Relaxed structures from a DFT study of HCOOH adsorbed on Ru(0001) precovered with 1.9 (EtCp) per nm²

They can include metastable forms and reference structures, such as a clean host or a free molecule. Learned potentials proposed many of the starting structures, and made any amorphous part.

A slab (C22H29O2Ru100), relaxed in rev-vdW-DF2 with the first 50 atoms held:
153
Lattice="13.5531 0 0 -6.7765 11.7373 0 0 0 25" pbc="T T F"
Ru 0 1.565 6
Ru 2.711 1.565 6
Ru 5.421 1.565 6
Ru 8.132 1.565 6
Ru 10.842 1.565 6
Ru -1.355 3.912 6
Ru 1.355 3.912 6
Ru 4.066 3.912 6
Ru 6.777 3.912 6
Ru 9.487 3.912 6
Ru -2.711 6.26 6
Ru 0 6.26 6
Ru 2.711 6.26 6
Ru 5.421 6.26 6
Ru 8.132 6.26 6
Ru -4.066 8.607 6
Ru -1.355 8.607 6
Ru 1.355 8.607 6
Ru 4.066 8.607 6
Ru 6.776 8.607 6
Ru -5.421 10.955 6
Ru -2.711 10.955 6
Ru 0 10.955 6
Ru 2.711 10.955 6
Ru 5.421 10.955 6
Ru 1.355 0.782 8.138
Ru 4.066 0.782 8.138
Ru 6.777 0.782 8.138
Ru 9.487 0.782 8.138
Ru 12.198 0.782 8.138
Ru 0 3.13 8.138
Ru 2.711 3.13 8.138
Ru 5.421 3.13 8.138
Ru 8.132 3.13 8.138
Ru 10.843 3.13 8.138
Ru -1.355 5.477 8.138
Ru 1.355 5.477 8.138
Ru 4.066 5.477 8.138
Ru 6.777 5.477 8.138
Ru 9.487 5.477 8.138
Ru -2.711 7.825 8.138
Ru 0 7.825 8.138
Ru 2.711 7.825 8.138
Ru 5.421 7.825 8.138
Ru 8.132 7.825 8.138
Ru -4.066 10.172 8.138
Ru -1.355 10.172 8.138
Ru 1.355 10.172 8.138
Ru 4.066 10.172 8.138
Ru 6.777 10.172 8.138
Ru -0.01 1.56 10.282
Ru 2.709 1.561 10.265
Ru 5.424 1.567 10.267
Ru 8.133 1.567 10.279
Ru 10.842 1.555 10.257
Ru -1.359 3.919 10.26
Ru 1.343 3.913 10.28
Ru 4.067 3.914 10.273
Ru 6.776 3.913 10.295
Ru 9.493 3.917 10.262
Ru -2.705 6.258 10.281
Ru -0.003 6.263 10.262
Ru 2.716 6.257 10.285
Ru 5.423 6.25 10.276
Ru 8.127 6.259 10.285
Ru -4.07 8.613 10.281
Ru -1.358 8.611 10.271
Ru 1.353 8.611 10.266
Ru 4.065 8.612 10.264
Ru 6.774 8.606 10.262
Ru -5.421 10.947 10.28
Ru 5.411 10.949 10.285
Ru -2.713 10.952 10.261
Ru 0.001 10.96 10.272
Ru 2.713 10.954 10.275
Ru 1.336 0.778 12.318
Ru 4.051 0.804 12.347
Ru 6.821 0.805 12.335
Ru 9.462 0.793 12.328
Ru 12.201 0.751 12.331
Ru 5.416 3.135 12.336
Ru 8.126 3.099 12.319
Ru 2.729 3.154 12.32
Ru 4.06 5.417 12.336
Ru 1.366 5.487 12.322
Ru 9.477 5.505 12.314
Ru -2.709 7.804 12.316
Ru -0.013 7.822 12.318
Ru 2.684 7.834 12.348
Ru 8.148 7.834 12.323
Ru 1.346 10.187 12.321
Ru 6.789 10.182 12.315
Ru 0.014 3.127 12.355
Ru 10.819 3.14 12.371
Ru 6.804 5.45 12.412
Ru 5.427 7.838 12.366
Ru -1.349 10.158 12.381
Ru -1.349 5.486 12.472
Ru -4.066 10.163 12.457
Ru 4.069 10.174 12.454
H 6.862 3.259 14.348
C -1.318 2.661 14.431
C 4.268 7.367 14.419
C -1.553 11.443 14.441
C 3.96 0.433 14.471
C -0.107 3.458 14.488
C 11.075 3.534 14.489
C 2.983 8.061 14.469
C 5.335 8.335 14.5
C -1.814 10.025 14.519
C -1.973 4.928 14.586
C -0.536 4.866 14.553
O 6.905 5.652 14.611
C 3.277 9.501 14.607
C 4.698 9.668 14.59
C -3.282 9.864 14.585
C -3.89 11.161 14.581
H 6.172 0.167 14.738
H 1.078 0.605 14.707
H 9.808 0.62 14.677
H 12.201 1.603 14.719
H 4.381 6.317 14.709
H 1.335 10.45 14.663
H 9.78 6.061 14.938
H 6.306 8.112 14.945
H 3.883 1.402 14.972
H 0.811 3.108 14.967
H 10.157 3.227 14.998
H 0.102 5.649 14.97
H 2.13 7.623 14.996
H -3.761 8.982 15.014
H -1.127 9.316 14.985
H 5.207 10.53 15.023
H -5.894 10.635 15.125
H -2.276 6.96 15.192
C -5.207 11.491 15.236
C 2.269 10.403 15.277
O 6.936 3.499 15.363
C -2.747 5.975 15.351
C 6.962 4.8 15.506
C 9.508 0.078 15.6
H 8.704 0.661 16.073
H 1.955 9.896 16.212
H 10.378 0.073 16.276
H 7.053 5.113 16.562
C 1.73 0.123 16.718
H 2.364 1.012 16.843
C -2.819 5.66 16.852
H 10.24 4.693 17.034
H 0.75 0.338 17.172
H -1.812 5.607 17.292
H -4.582 11.033 17.275
H -3.385 6.438 17.388

A slab (C22H29O2Ru100), relaxed in rev-vdW-DF2 with the first 50 atoms held:
153
Lattice="13.5531 0 0 -6.7765 11.7373 0 0 0 25" pbc="T T F"
Ru 0 1.565 6
Ru 2.711 1.565 6
Ru 5.421 1.565 6
Ru 8.132 1.565 6
Ru 10.842 1.565 6
Ru -1.355 3.912 6
Ru 1.355 3.912 6
Ru 4.066 3.912 6
Ru 6.777 3.912 6
Ru 9.487 3.912 6
Ru -2.711 6.26 6
Ru 0 6.26 6
Ru 2.711 6.26 6
Ru 5.421 6.26 6
Ru 8.132 6.26 6
Ru -4.066 8.607 6
Ru -1.355 8.607 6
Ru 1.355 8.607 6
Ru 4.066 8.607 6
Ru 6.776 8.607 6
Ru -5.421 10.955 6
Ru -2.711 10.955 6
Ru 0 10.955 6
Ru 2.711 10.955 6
Ru 5.421 10.955 6
Ru 1.355 0.782 8.138
Ru 4.066 0.782 8.138
Ru 6.777 0.782 8.138
Ru 9.487 0.782 8.138
Ru 12.198 0.782 8.138
Ru 0 3.13 8.138
Ru 2.711 3.13 8.138
Ru 5.421 3.13 8.138
Ru 8.132 3.13 8.138
Ru 10.843 3.13 8.138
Ru -1.355 5.477 8.138
Ru 1.355 5.477 8.138
Ru 4.066 5.477 8.138
Ru 6.777 5.477 8.138
Ru 9.487 5.477 8.138
Ru -2.711 7.825 8.138
Ru 0 7.825 8.138
Ru 2.711 7.825 8.138
Ru 5.421 7.825 8.138
Ru 8.132 7.825 8.138
Ru -4.066 10.172 8.138
Ru -1.355 10.172 8.138
Ru 1.355 10.172 8.138
Ru 4.066 10.172 8.138
Ru 6.777 10.172 8.138
Ru 9.484 3.914 10.243
Ru -2.709 10.955 10.248
Ru 0 1.564 10.29
Ru 2.709 1.561 10.259
Ru 5.421 1.566 10.263
Ru 8.133 1.565 10.28
Ru 10.843 1.56 10.275
Ru -1.36 3.917 10.271
Ru 1.342 3.914 10.277
Ru 4.065 3.912 10.272
Ru 6.781 3.91 10.294
Ru -2.706 6.253 10.263
Ru -0.001 6.26 10.266
Ru 2.714 6.254 10.271
Ru 5.417 6.251 10.277
Ru 8.122 6.256 10.277
Ru -4.067 8.603 10.285
Ru -1.355 8.605 10.271
Ru 1.36 8.609 10.274
Ru 4.062 8.613 10.261
Ru 6.77 8.609 10.276
Ru -5.416 10.96 10.284
Ru -0.005 10.954 10.277
Ru 2.711 10.953 10.268
Ru 5.416 10.955 10.278
Ru 6.794 0.787 12.332
Ru 9.471 0.775 12.327
Ru 12.183 0.776 12.316
Ru 0.004 3.137 12.317
Ru 5.416 3.119 12.32
Ru 8.115 3.089 12.326
Ru 2.712 3.166 12.323
Ru 4.056 5.423 12.334
Ru 1.365 5.471 12.32
Ru 9.506 5.48 12.35
Ru -2.699 7.83 12.318
Ru -0.001 7.839 12.315
Ru 8.138 7.823 12.308
Ru -1.327 10.156 12.326
Ru 1.316 10.201 12.324
Ru 6.784 10.181 12.316
Ru 4.071 0.787 12.355
Ru 10.851 3.106 12.409
Ru 6.776 5.445 12.405
Ru 2.686 7.835 12.355
Ru 5.421 7.84 12.353
Ru -4.066 10.141 12.407
Ru 1.336 0.792 12.454
Ru -1.32 5.491 12.452
Ru 4.062 10.179 12.471
H 6.662 3.191 14.326
C 4.187 7.376 14.405
C 3.62 0.572 14.465
C 11.472 3.416 14.508
C 10.086 3.807 14.469
C -1.274 4.659 14.54
C 9.998 5.275 14.455
C -2.17 5.784 14.543
C 2.951 8.146 14.468
C 5.318 8.278 14.48
C -4.633 10.447 14.506
C -3.244 10.845 14.457
C -5.437 11.691 14.54
H 9.853 0.702 14.641
C 2.235 1.081 14.55
O 6.775 5.589 14.595
C 3.329 9.572 14.607
C 4.761 9.646 14.574
H 4.239 6.32 14.692
H -2.474 7.909 14.739
H 2.479 3.221 14.777
H 9.276 3.17 14.829
H -2.419 10.217 14.804
H 6.263 7.994 14.945
H 1.414 10.528 14.872
H 4.429 1.071 15.008
H 11.815 2.485 14.964
H -0.276 4.699 14.983
H 9.2 5.789 14.999
H 2.071 7.757 14.991
H -4.97 9.519 14.974
H 5.324 10.468 15.018
H -6.425 11.735 15.007
H 0.854 2.615 15.121
H -0.821 7.375 15.068
C -1.879 7.099 15.222
C 1.924 2.38 15.25
O 6.634 3.438 15.345
C 2.407 10.495 15.371
C 6.699 4.737 15.49
C 9.678 0.175 15.606
H 10.631 0.193 16.159
H 8.937 0.761 16.17
H 2.222 10.011 16.352
H 6.678 5.052 16.549
C 2.278 2.331 16.744
C -2.212 7.069 16.72
H 3.356 2.166 16.892
H -3.279 6.856 16.887
H 1.738 1.515 17.247
H 2.008 3.277 17.238
H -1.628 6.289 17.232
H -1.981 8.037 17.189

A slab (C22H29O2Ru100), relaxed in rev-vdW-DF2 with the first 50 atoms held:
153
Lattice="13.5531 0 0 -6.7765 11.7373 0 0 0 25" pbc="T T F"
Ru 0 1.565 6
Ru 2.711 1.565 6
Ru 5.421 1.565 6
Ru 8.132 1.565 6
Ru 10.842 1.565 6
Ru -1.355 3.912 6
Ru 1.355 3.912 6
Ru 4.066 3.912 6
Ru 6.777 3.912 6
Ru 9.487 3.912 6
Ru -2.711 6.26 6
Ru 0 6.26 6
Ru 2.711 6.26 6
Ru 5.421 6.26 6
Ru 8.132 6.26 6
Ru -4.066 8.607 6
Ru -1.355 8.607 6
Ru 1.355 8.607 6
Ru 4.066 8.607 6
Ru 6.776 8.607 6
Ru -5.421 10.955 6
Ru -2.711 10.955 6
Ru 0 10.955 6
Ru 2.711 10.955 6
Ru 5.421 10.955 6
Ru 1.355 0.782 8.138
Ru 4.066 0.782 8.138
Ru 6.777 0.782 8.138
Ru 9.487 0.782 8.138
Ru 12.198 0.782 8.138
Ru 0 3.13 8.138
Ru 2.711 3.13 8.138
Ru 5.421 3.13 8.138
Ru 8.132 3.13 8.138
Ru 10.843 3.13 8.138
Ru -1.355 5.477 8.138
Ru 1.355 5.477 8.138
Ru 4.066 5.477 8.138
Ru 6.777 5.477 8.138
Ru 9.487 5.477 8.138
Ru -2.711 7.825 8.138
Ru 0 7.825 8.138
Ru 2.711 7.825 8.138
Ru 5.421 7.825 8.138
Ru 8.132 7.825 8.138
Ru -4.066 10.172 8.138
Ru -1.355 10.172 8.138
Ru 1.355 10.172 8.138
Ru 4.066 10.172 8.138
Ru 6.777 10.172 8.138
Ru -0.005 1.562 10.283
Ru 2.717 1.561 10.266
Ru 5.421 1.569 10.265
Ru 8.134 1.567 10.28
Ru 10.842 1.555 10.255
Ru -1.359 3.917 10.258
Ru 1.346 3.91 10.279
Ru 4.068 3.911 10.276
Ru 6.777 3.91 10.296
Ru 9.493 3.914 10.261
Ru -2.708 6.255 10.284
Ru 0.003 6.262 10.258
Ru 2.717 6.255 10.283
Ru 5.422 6.251 10.276
Ru 8.127 6.256 10.287
Ru -4.068 8.602 10.274
Ru -1.359 8.6 10.262
Ru 1.355 8.609 10.266
Ru 4.065 8.613 10.264
Ru 6.773 8.604 10.262
Ru -5.411 10.95 10.289
Ru 5.413 10.95 10.289
Ru -2.717 10.959 10.26
Ru -0.006 10.96 10.278
Ru 2.715 10.954 10.276
Ru 1.342 0.787 12.315
Ru 6.81 0.82 12.332
Ru 9.46 0.791 12.325
Ru 12.203 0.755 12.333
Ru 2.735 3.144 12.326
Ru 5.406 3.131 12.338
Ru 8.132 3.102 12.322
Ru 4.056 5.423 12.336
Ru 1.364 5.489 12.323
Ru 9.475 5.507 12.318
Ru -2.722 7.796 12.332
Ru -0.006 7.816 12.315
Ru 8.141 7.824 12.323
Ru -1.337 10.156 12.333
Ru 1.346 10.194 12.317
Ru 6.792 10.197 12.317
Ru 4.057 0.794 12.426
Ru 0.015 3.127 12.355
Ru 10.823 3.131 12.385
Ru 6.801 5.449 12.409
Ru -1.348 5.493 12.44
Ru 2.68 7.836 12.352
Ru 5.43 7.843 12.359
Ru -4.074 10.164 12.422
Ru 4.068 10.175 12.461
H 6.85 3.244 14.333
C -1.476 2.682 14.425
C 4.188 7.353 14.406
C 4.99 0.007 14.491
C 3.579 0.277 14.545
C -0.186 3.376 14.481
C 10.989 3.632 14.504
C -0.522 4.817 14.507
C -1.951 4.979 14.543
C 2.933 8.093 14.473
C 5.293 8.282 14.49
C -2.905 9.689 14.463
C -1.576 10.296 14.456
O 6.863 5.632 14.611
C 3.279 9.523 14.613
C 4.705 9.635 14.593
C -3.922 10.712 14.563
H 9.83 0.663 14.679
H 11.981 1.638 14.748
H 4.267 6.297 14.687
H 1.368 10.526 14.696
H 5.755 0.71 14.832
H -3.079 8.658 14.792
H 0.175 5.558 14.905
H 6.245 8.014 14.949
H 3.175 1.172 15.02
H 10.041 3.405 14.996
H -2.452 5.836 14.994
H 2.061 7.683 14.991
H -0.732 9.819 14.961
H 5.252 10.475 15.023
H 1.06 1.758 15.093
H 1.882 3.325 15.067
H -5.955 11.219 15.06
H 7.984 9.501 15.187
C 0.93 2.827 15.339
C 2.304 10.45 15.299
O 6.898 3.476 15.351
C -5.172 10.511 15.391
C 6.904 4.777 15.502
C 9.574 0.116 15.613
H 8.798 0.7 16.128
H 10.476 0.098 16.245
H 1.994 9.951 16.239
H 6.959 5.084 16.562
C 0.659 2.987 16.842
C -4.915 10.678 16.895
H -0.265 2.463 17.133
H 0.543 4.047 17.113
H -4.54 11.687 17.125
H -4.166 9.953 17.249
H 1.486 2.574 17.439
H -5.841 10.522 17.47

A slab (C22H29O2Ru100), relaxed in rev-vdW-DF2 with the first 50 atoms held:
153
Lattice="13.5531 0 0 -6.7765 11.7373 0 0 0 25" pbc="T T F"
Ru 0 1.565 6
Ru 2.711 1.565 6
Ru 5.421 1.565 6
Ru 8.132 1.565 6
Ru 10.842 1.565 6
Ru -1.355 3.912 6
Ru 1.355 3.912 6
Ru 4.066 3.912 6
Ru 6.777 3.912 6
Ru 9.487 3.912 6
Ru -2.711 6.26 6
Ru 0 6.26 6
Ru 2.711 6.26 6
Ru 5.421 6.26 6
Ru 8.132 6.26 6
Ru -4.066 8.607 6
Ru -1.355 8.607 6
Ru 1.355 8.607 6
Ru 4.066 8.607 6
Ru 6.776 8.607 6
Ru -5.421 10.955 6
Ru -2.711 10.955 6
Ru 0 10.955 6
Ru 2.711 10.955 6
Ru 5.421 10.955 6
Ru 1.355 0.782 8.138
Ru 4.066 0.782 8.138
Ru 6.777 0.782 8.138
Ru 9.487 0.782 8.138
Ru 12.198 0.782 8.138
Ru 0 3.13 8.138
Ru 2.711 3.13 8.138
Ru 5.421 3.13 8.138
Ru 8.132 3.13 8.138
Ru 10.843 3.13 8.138
Ru -1.355 5.477 8.138
Ru 1.355 5.477 8.138
Ru 4.066 5.477 8.138
Ru 6.777 5.477 8.138
Ru 9.487 5.477 8.138
Ru -2.711 7.825 8.138
Ru 0 7.825 8.138
Ru 2.711 7.825 8.138
Ru 5.421 7.825 8.138
Ru 8.132 7.825 8.138
Ru -4.066 10.172 8.138
Ru -1.355 10.172 8.138
Ru 1.355 10.172 8.138
Ru 4.066 10.172 8.138
Ru 6.777 10.172 8.138
Ru -0.007 1.567 10.28
Ru 2.712 1.559 10.255
Ru 5.419 1.572 10.275
Ru 8.126 1.569 10.268
Ru 10.838 1.557 10.283
Ru -1.355 3.921 10.288
Ru 1.352 3.911 10.263
Ru 4.07 3.914 10.261
Ru 6.778 3.918 10.295
Ru 9.485 3.922 10.254
Ru -2.71 6.255 10.258
Ru 0.005 6.263 10.27
Ru 2.716 6.259 10.28
Ru 5.421 6.258 10.293
Ru 8.125 6.26 10.274
Ru -4.071 8.602 10.284
Ru -1.354 8.607 10.267
Ru 1.362 8.613 10.285
Ru 4.071 8.613 10.274
Ru 6.772 8.611 10.278
Ru 2.715 10.949 10.264
Ru 5.415 10.95 10.262
Ru -5.424 10.965 10.284
Ru -2.713 10.963 10.271
Ru -0.008 10.96 10.261
Ru 6.761 0.801 12.332
Ru 12.208 0.783 12.321
Ru -0.037 3.126 12.333
Ru 5.463 3.118 12.335
Ru 8.13 3.125 12.321
Ru 10.851 3.105 12.314
Ru 2.71 3.159 12.345
Ru 1.369 5.49 12.321
Ru 4.054 5.497 12.324
Ru -2.699 7.846 12.344
Ru 0.029 7.818 12.328
Ru 2.719 7.776 12.33
Ru 5.433 7.834 12.333
Ru 8.095 7.864 12.327
Ru -4.077 10.157 12.316
Ru -1.357 10.182 12.319
Ru 6.786 10.156 12.327
Ru 1.347 0.774 12.408
Ru 4.067 0.768 12.413
Ru 9.487 0.796 12.375
Ru -1.341 5.47 12.415
Ru 6.753 5.466 12.411
Ru 9.507 5.457 12.391
Ru 1.344 10.153 12.354
Ru 4.072 10.166 12.471
H 6.938 3.321 14.309
C -3.833 6.74 14.437
C 1.705 11.719 14.426
C 9.834 0.484 14.506
C 1.937 0.659 14.536
C 3.417 0.677 14.532
C 1.492 2.029 14.461
C 3.825 2.058 14.465
C 2.65 2.936 14.474
C -1.963 5.312 14.533
C 10.11 5.35 14.512
C -1.494 6.674 14.471
C -2.642 7.597 14.469
C 1.729 10.26 14.467
O 6.764 5.68 14.61
C 3.147 9.852 14.604
C 3.948 11.043 14.585
H 7.606 0.567 14.727
H 5.51 8.182 14.723
H 0.5 2.353 14.793
H 4.799 2.402 14.818
H -0.505 6.983 14.825
H 8.739 7.108 14.755
H 3.008 7.708 14.807
H 10.087 1.437 14.975
H -1.405 4.508 15.016
H 9.509 4.582 15.001
H 1.755 4.816 15.003
H 3.516 4.829 15.001
H -3.532 9.453 15.039
H -1.762 9.488 14.981
H 0.949 9.707 15.001
H 4.949 11.102 15.014
H -5.419 11.602 15.009
H -2.763 11.651 15.03
O 6.934 3.533 15.343
C 2.64 4.212 15.286
C -2.628 8.865 15.29
C 3.452 8.574 15.35
C 6.836 4.83 15.504
C 4.913 8.289 15.651
H 5.018 7.35 16.215
H 5.374 9.099 16.238
H 2.889 8.629 16.305
H 6.82 5.136 16.566
C 2.644 3.958 16.8
C -2.576 8.602 16.801
H 1.767 3.367 17.105
H 3.545 3.4 17.103
H -3.444 8.008 17.125
H -1.667 8.045 17.074
H 2.624 4.907 17.358
H -2.579 9.546 17.366
